Relaxed structures: Pnma LaCrO3(001) on Pnma NaMgF3(001)

1 cell of LaCrO3(001) on 1 of NaMgF3(001), with [100] along [100]; the film is strained by −0.5% and −2.4% in the plane and +1.2% along its normal. The learned potential PET-MAD placed the film on the substrate, for up to three pairs of terminations. DFT then relaxed up to 6 Å on each side of the interface, with the rest of the substrate held and the rest of the film rigid, and the same atoms of each slab alone.

The interface (14 Cr, 42 F, 14 La, 14 Mg, 14 Na and 42 O atoms), relaxed in r2SCAN+rVV10:
140
Lattice="5.4421 0 0 0 7.5526 0 0 0 50.4" pbc="T T F"
F 1.721 0.077 6.52
F 1.722 3.705 6.522
F 5.167 5.665 6.846
Na 2.756 5.667 7.025
Na 2.773 1.891 7.292
F 5.143 1.89 7.44
Mg 0.093 3.841 7.473
Mg 0.093 7.49 7.472
F 3.807 4.049 8.43
F 3.809 7.284 8.431
F 0.989 4.088 9.142
F 0.989 7.242 9.141
F 2.502 1.889 9.546
Mg 2.701 0.003 10.061
Na 0.245 1.887 10.137
Mg 2.701 3.776 10.06
Na 5.118 5.665 10.063
F 2.881 5.666 10.548
F 4.317 0.378 11.139
F 4.317 3.399 11.137
F 1.62 0.381 11.684
F 1.62 3.396 11.684
F 0.173 5.664 12.223
Mg 0 0 12.732
Na 3.017 1.888 12.658
Mg 0 3.776 12.732
Na 2.425 5.664 12.806
F 5.269 1.888 13.241
F 3.822 4.157 13.781
F 3.822 7.172 13.781
F 1.101 4.157 14.318
F 1.101 7.172 14.318
F 2.548 1.888 14.857
Na 5.146 5.664 15.292
Mg 2.721 0 15.367
Na 0.296 1.888 15.441
Mg 2.721 3.776 15.367
F 2.894 5.664 15.876
F 4.341 0.381 16.415
F 4.341 3.396 16.415
F 1.62 0.381 16.953
F 1.62 3.396 16.953
F 0.173 5.664 17.492
Na 3.017 1.888 17.927
Mg 0 0 18.001
Mg 0 3.776 18.001
Na 2.425 5.664 18.075
F 5.269 1.888 18.51
F 3.821 4.167 19.066
F 3.821 7.161 19.066
F 1.097 4.157 19.598
F 1.095 7.17 19.598
F 2.564 1.886 20.132
Na 5.138 5.662 20.603
Na 0.266 1.885 20.721
Mg 2.715 3.775 20.656
Mg 2.714 7.55 20.656
F 2.846 5.663 21.211
F 4.342 0.313 21.708
F 4.344 3.459 21.706
F 1.602 0.404 22.229
F 1.604 3.368 22.231
F 0.136 5.662 22.875
Mg 0.01 0.003 23.29
Mg 0.011 3.767 23.289
Na 2.82 1.884 23.43
Na 2.41 5.66 23.477
F 5.104 1.885 23.71
F 3.827 4.151 24.501
F 3.826 7.171 24.5
O 1.018 3.929 25.005
O 1.018 7.393 25.005
O 2.745 1.885 25.76
Cr 2.606 0.01 26.116
Cr 2.606 3.759 26.116
La 0.081 1.885 26.168
La 5.336 5.661 26.16
O 2.643 5.661 26.479
O 4.171 0.194 27.378
O 4.17 3.575 27.378
O 1.473 0.286 27.66
O 1.473 3.483 27.66
O 0.061 5.661 28.544
La 2.817 1.885 28.886
Cr 5.422 3.777 28.907
La 2.622 5.66 28.897
Cr 5.422 7.545 28.906
O 5.35 1.885 29.263
O 3.959 4.049 30.184
O 3.959 7.272 30.184
O 1.232 4.026 30.408
O 1.232 7.295 30.406
O 2.67 1.885 31.287
La 0.072 1.884 31.688
Cr 2.707 3.772 31.681
La 5.343 5.661 31.673
Cr 2.707 7.549 31.679
O 2.746 5.661 32.073
O 4.179 0.26 32.962
O 4.181 3.509 32.962
O 1.46 0.258 33.188
O 1.46 3.511 33.19
O 0.023 5.66 34.078
La 2.792 1.884 34.464
Cr 5.428 3.772 34.471
La 2.622 5.661 34.478
Cr 5.428 7.548 34.471
O 5.392 1.884 34.864
O 3.954 4.035 35.752
O 3.957 7.286 35.754
O 1.234 4.035 35.982
O 1.235 7.286 35.978
O 2.67 1.885 36.869
La 0.072 1.884 37.269
Cr 2.707 3.772 37.263
La 5.343 5.661 37.255
Cr 2.707 7.549 37.261
O 2.746 5.661 37.655
O 4.179 0.26 38.544
O 4.181 3.509 38.544
O 1.456 0.295 38.768
O 1.457 3.472 38.77
O 0.102 5.661 39.691
La 2.612 5.661 40.047
Cr 0.003 0.004 40.056
La 2.755 1.885 40.115
Cr 0.003 3.765 40.056
O 5.326 1.884 40.452
O 3.94 4.045 41.247
O 3.943 7.27 41.249
O 1.311 3.929 41.59
O 1.313 7.393 41.587
O 2.567 1.885 42.811
Cr 2.917 3.846 42.842
Cr 2.917 7.478 42.842
La 0.036 1.888 42.87
La 0.013 5.664 42.918
O 2.43 5.662 43.328
O 4.518 0.04 43.858
O 4.518 3.731 43.857

The strained slab of Pnma LaCrO3(001) alone (14 Cr, 14 La and 42 O atoms), relaxed in r2SCAN+rVV10:
70
Lattice="5.4421 0 0 0 7.5526 0 0 0 32" pbc="T T F"
O 0.837 3.813 6.658
O 0.839 7.506 6.657
O 2.81 1.884 7.271
La 5.381 1.884 7.609
La 5.337 5.66 7.632
Cr 2.454 0.051 7.672
Cr 2.453 3.717 7.671
O 2.609 5.66 7.816
O 4.099 0.135 8.906
O 4.099 3.632 8.907
O 1.462 0.289 9.236
O 1.462 3.479 9.237
O 0.083 5.66 10.033
La 2.798 1.884 10.438
Cr 5.383 3.783 10.427
La 2.617 5.66 10.367
Cr 5.383 7.537 10.426
O 5.289 1.884 10.786
O 3.925 4.07 11.703
O 3.925 7.25 11.702
O 1.196 4.019 11.935
O 1.196 7.301 11.934
O 2.641 1.884 12.814
La 0.043 1.884 13.215
Cr 2.679 3.772 13.209
La 5.314 5.66 13.2
Cr 2.679 7.549 13.206
O 2.717 5.66 13.6
O 4.151 0.26 14.489
O 4.153 3.508 14.489
O 1.431 0.258 14.715
O 1.431 3.511 14.717
O 5.436 5.66 15.605
La 2.764 1.884 15.991
Cr 5.4 3.772 15.998
La 2.593 5.66 16.006
Cr 5.399 7.548 15.998
O 5.363 1.883 16.391
O 3.925 4.035 17.279
O 3.928 7.286 17.281
O 1.205 4.035 17.509
O 1.206 7.285 17.505
O 2.641 1.884 18.396
La 0.043 1.884 18.796
Cr 2.679 3.772 18.79
La 5.314 5.66 18.782
Cr 2.679 7.549 18.788
O 2.717 5.66 19.182
O 4.151 0.26 20.071
O 4.153 3.508 20.071
O 1.427 0.294 20.295
O 1.428 3.472 20.297
O 0.073 5.66 21.218
Cr 5.416 0.004 21.583
La 2.726 1.885 21.642
Cr 5.417 3.765 21.583
La 2.583 5.661 21.574
O 5.298 1.884 21.98
O 3.912 4.045 22.774
O 3.914 7.269 22.777
O 1.282 3.929 23.117
O 1.284 7.393 23.114
O 2.538 1.884 24.338
La 0.007 1.887 24.397
Cr 2.888 3.846 24.369
La 5.426 5.664 24.445
Cr 2.888 7.477 24.37
O 2.401 5.662 24.855
O 4.489 0.039 25.385
O 4.489 3.731 25.384

The interface (14 Cr, 42 F, 14 La, 14 Mg, 14 Na and 42 O atoms), relaxed in r2SCAN+rVV10:
140
Lattice="5.4421 0 0 0 7.5526 0 0 0 51.2" pbc="T T F"
F 1.721 0.077 6.888
F 1.722 3.705 6.891
F 5.167 5.665 7.215
Na 2.756 5.667 7.393
Na 2.773 1.891 7.66
F 5.143 1.89 7.808
Mg 0.093 3.841 7.841
Mg 0.093 7.49 7.84
F 3.807 4.049 8.798
F 3.809 7.284 8.799
F 0.989 4.088 9.51
F 0.989 7.242 9.509
F 2.502 1.889 9.914
Mg 2.701 0.003 10.429
Mg 2.701 3.776 10.428
Na 5.118 5.665 10.431
Na 0.245 1.887 10.505
F 2.881 5.666 10.917
F 4.317 0.378 11.507
F 4.317 3.399 11.506
F 1.62 0.381 12.052
F 1.62 3.396 12.052
F 0.173 5.664 12.591
Na 3.017 1.888 13.026
Mg 0 0 13.1
Mg 0 3.776 13.1
Na 2.425 5.664 13.175
F 5.269 1.888 13.61
F 3.822 4.157 14.149
F 3.822 7.172 14.149
F 1.101 4.157 14.686
F 1.101 7.172 14.686
F 2.548 1.888 15.226
Mg 2.721 0 15.735
Mg 2.721 3.776 15.735
Na 5.146 5.664 15.661
Na 0.296 1.888 15.809
F 2.894 5.664 16.244
F 4.341 0.381 16.783
F 4.341 3.396 16.783
F 1.62 0.381 17.321
F 1.62 3.396 17.321
F 0.173 5.664 17.86
Na 3.017 1.888 18.295
Mg 0 0 18.369
Mg 0 3.776 18.369
Na 2.425 5.664 18.443
F 5.269 1.888 18.878
F 3.827 4.16 19.445
F 3.833 7.154 19.435
F 1.094 4.167 19.954
F 1.111 7.171 19.963
F 2.571 1.881 20.489
Mg 2.697 3.771 21.017
Na 5.151 5.678 20.96
Mg 2.736 7.549 21.025
Na 0.266 1.893 21.109
F 2.873 5.655 21.57
F 4.375 0.307 22.087
F 4.26 3.421 22.149
F 1.543 3.35 22.539
F 1.666 0.384 22.61
F 0.16 5.657 23.218
Mg 5.426 3.784 23.666
Mg 0.077 7.538 23.662
Na 2.888 1.923 23.775
Na 2.595 5.656 23.843
F 5.285 1.874 24.058
F 3.873 7.222 24.894
F 1.433 4.068 25.055
O 4.258 4.028 25.276
O 1.039 7.37 25.392
O 2.738 1.889 26.124
Cr 2.612 0.02 26.501
La 5.419 1.883 26.524
Cr 2.783 3.766 26.512
La 5.395 5.658 26.568
O 2.684 5.67 26.889
O 4.163 0.23 27.791
O 1.249 3.513 27.789
O 1.454 0.288 28.011
O 3.973 3.54 28.019
O 5.436 5.667 28.951
Cr 0.011 0.004 29.3
La 2.698 1.903 29.284
Cr 0 3.779 29.303
La 2.749 5.683 29.297
O 5.422 1.891 29.671
O 1.462 4.033 30.58
O 1.373 7.282 30.673
O 4.093 7.293 30.705
O 4.176 4.049 30.796
O 2.742 1.893 31.685
Cr 2.704 0.005 32.077
La 5.34 1.892 32.085
Cr 2.704 3.78 32.079
La 0.069 5.669 32.071
O 2.666 5.669 32.471
O 1.232 0.268 33.36
O 1.23 3.517 33.36
O 3.952 0.266 33.586
O 3.952 3.519 33.587
O 5.389 5.668 34.476
Cr 5.426 0.004 34.869
La 2.619 1.892 34.861
Cr 5.425 3.781 34.869
La 2.79 5.669 34.876
O 0.019 1.892 35.262
O 1.457 4.043 36.15
O 1.455 7.294 36.151
O 4.178 4.043 36.379
O 4.177 7.294 36.375
O 2.742 1.893 37.266
Cr 2.704 0.005 37.658
La 5.34 1.892 37.667
Cr 2.704 3.78 37.661
La 0.069 5.669 37.652
O 2.666 5.669 38.053
O 1.232 0.268 38.942
O 1.23 3.517 38.941
O 4.002 0.289 39.067
O 3.919 3.536 39.222
O 5.405 5.657 40.097
Cr 5.411 0.006 40.448
Cr 5.421 3.778 40.446
La 2.723 5.666 40.442
La 2.659 1.844 40.493
O 5.401 1.908 40.801
O 1.523 3.955 41.606
O 3.936 7.325 41.647
O 1.281 7.383 41.923
O 4.178 3.996 42.192
O 2.702 1.86 43.129
La 0.035 1.92 43.226
Cr 2.521 3.856 43.234
Cr 3.003 7.528 43.263
La 0.078 5.713 43.37
O 2.597 5.753 43.676
O 4.609 0.086 44.299
O 0.963 3.713 44.296

The strained slab of Pnma LaCrO3(001) alone (14 Cr, 14 La and 42 O atoms), relaxed in r2SCAN+rVV10:
70
Lattice="5.4421 0 0 0 7.5526 0 0 0 32" pbc="T T F"
O 0.914 7.5 6.632
O 4.51 3.843 6.65
O 2.738 1.89 7.297
La 5.42 1.88 7.558
Cr 2.519 0.048 7.661
Cr 2.909 3.735 7.676
La 0.004 5.662 7.685
O 2.706 5.667 7.806
O 1.207 3.565 8.829
O 4.179 0.195 8.882
O 1.536 0.186 9.239
O 3.853 3.628 9.294
O 5.438 5.669 10.095
Cr 0 -0.001 10.428
La 2.693 1.898 10.447
Cr 0.01 3.786 10.427
La 2.752 5.7 10.388
O 5.437 1.892 10.775
O 1.51 4.027 11.669
O 1.341 7.292 11.838
O 4.063 7.302 11.806
O 4.231 4.031 11.973
O 2.748 1.895 12.817
Cr 2.71 0.007 13.209
La 5.346 1.894 13.218
Cr 2.71 3.782 13.211
La 0.075 5.671 13.203
O 2.672 5.671 13.603
O 1.238 0.27 14.492
O 1.236 3.519 14.492
O 3.958 0.268 14.718
O 3.958 3.521 14.72
O 5.395 5.67 15.608
Cr 5.432 0.006 16.001
La 2.625 1.894 15.994
Cr 5.431 3.783 16.001
La 2.796 5.671 16.008
O 0.026 1.894 16.394
O 1.464 4.045 17.282
O 1.461 7.296 17.284
O 4.184 4.045 17.512
O 4.183 7.296 17.508
O 2.748 1.895 18.399
Cr 2.71 0.007 18.791
La 5.346 1.894 18.799
Cr 2.71 3.782 18.793
La 0.075 5.671 18.785
O 2.672 5.671 19.185
O 1.238 0.27 20.074
O 1.236 3.519 20.073
O 4.008 0.291 20.2
O 3.925 3.538 20.355
O 5.411 5.659 21.229
Cr 5.417 0.008 21.58
La 2.665 1.846 21.625
Cr 5.427 3.78 21.579
La 2.729 5.668 21.575
O 5.407 1.91 21.934
O 1.53 3.957 22.738
O 3.942 7.327 22.779
O 1.287 7.385 23.056
O 4.184 3.998 23.325
O 2.708 1.862 24.261
La 0.041 1.922 24.358
Cr 2.527 3.858 24.367
Cr 3.009 7.53 24.395
La 0.084 5.715 24.502
O 2.603 5.755 24.808
O 4.615 0.088 25.431
O 0.969 3.715 25.429
